Relaxed structures from a DFT study of a stack of α-In2Se3 (fourfold side down), α-In2Se3 (fourfold side up) and α-In2Se3 (fourfold side down) (bottom to top) in AbBcA CaBbC AbBcA stacking; sites lettered from the bottom, anions in capitals

They can include metastable forms, forms that only their symmetry keeps from distorting, and reference structures, such as a clean host or a free molecule. Many lattices were held, and may come from another functional.

A free-standing sheet (6 In and 9 Se atoms), relaxed in r2SCAN+rVV10:
15
Lattice="3.4881 -2.0138 0 3.4881 2.0138 0 0 0 41" pbc="T T F"
Se 0 0 7.261
In 2.325 0 8.505
Se 2.325 0 11.016
In 4.651 0 12.7
Se 0 0 14.014
Se 4.651 0 17.136
In 0 0 18.449
Se 2.325 0 20.133
In 2.325 0 22.643
Se 4.651 0 23.886
Se 0 0 26.975
In 2.325 0 28.218
Se 2.325 0 30.728
In 4.651 0 32.414
Se 0 0 33.728

A free-standing sheet (6 In and 9 Se atoms), relaxed in rev-vdW-DF2:
15
Lattice="3.5131 -2.0283 0 3.5131 2.0283 0 0 0 41" pbc="T T F"
Se 0 0 7.267
In 2.342 0 8.534
Se 2.342 0 11.075
In 4.684 0 12.755
Se 0 0 14.094
Se 4.684 0 17.104
In 0 0 18.443
Se 2.342 0 20.123
In 2.342 0 22.664
Se 4.684 0 23.932
Se 0 0 26.888
In 2.342 0 28.156
Se 2.342 0 30.695
In 4.684 0 32.378
Se 0 0 33.715

A free-standing sheet (6 In and 9 Se atoms), relaxed in optB86b-vdW:
15
Lattice="3.505 -2.0236 0 3.505 2.0236 0 0 0 41" pbc="T T F"
Se 0 0 7.261
In 2.337 0 8.531
Se 2.337 0 11.069
In 4.673 0 12.749
Se 0 0 14.091
Se 4.673 0 17.101
In 0 0 18.442
Se 2.337 0 20.123
In 2.337 0 22.662
Se 4.673 0 23.933
Se 0 0 26.893
In 2.337 0 28.164
Se 2.337 0 30.701
In 4.673 0 32.384
Se 0 0 33.723

A free-standing sheet (6 In and 9 Se atoms), relaxed in LDA:
15
Lattice="3.4482 -1.9908 0 3.4482 1.9908 0 0 0 41" pbc="T T F"
Se 0 0 7.573
In 2.299 0 8.819
Se 2.299 0 11.32
In 4.598 0 12.963
Se 0 0 14.284
Se 4.598 0 17.166
In 0 0 18.488
Se 2.299 0 20.13
In 2.299 0 22.632
Se 4.598 0 23.882
Se 0 0 26.692
In 2.299 0 27.942
Se 2.299 0 30.442
In 4.598 0 32.087
Se 0 0 33.402
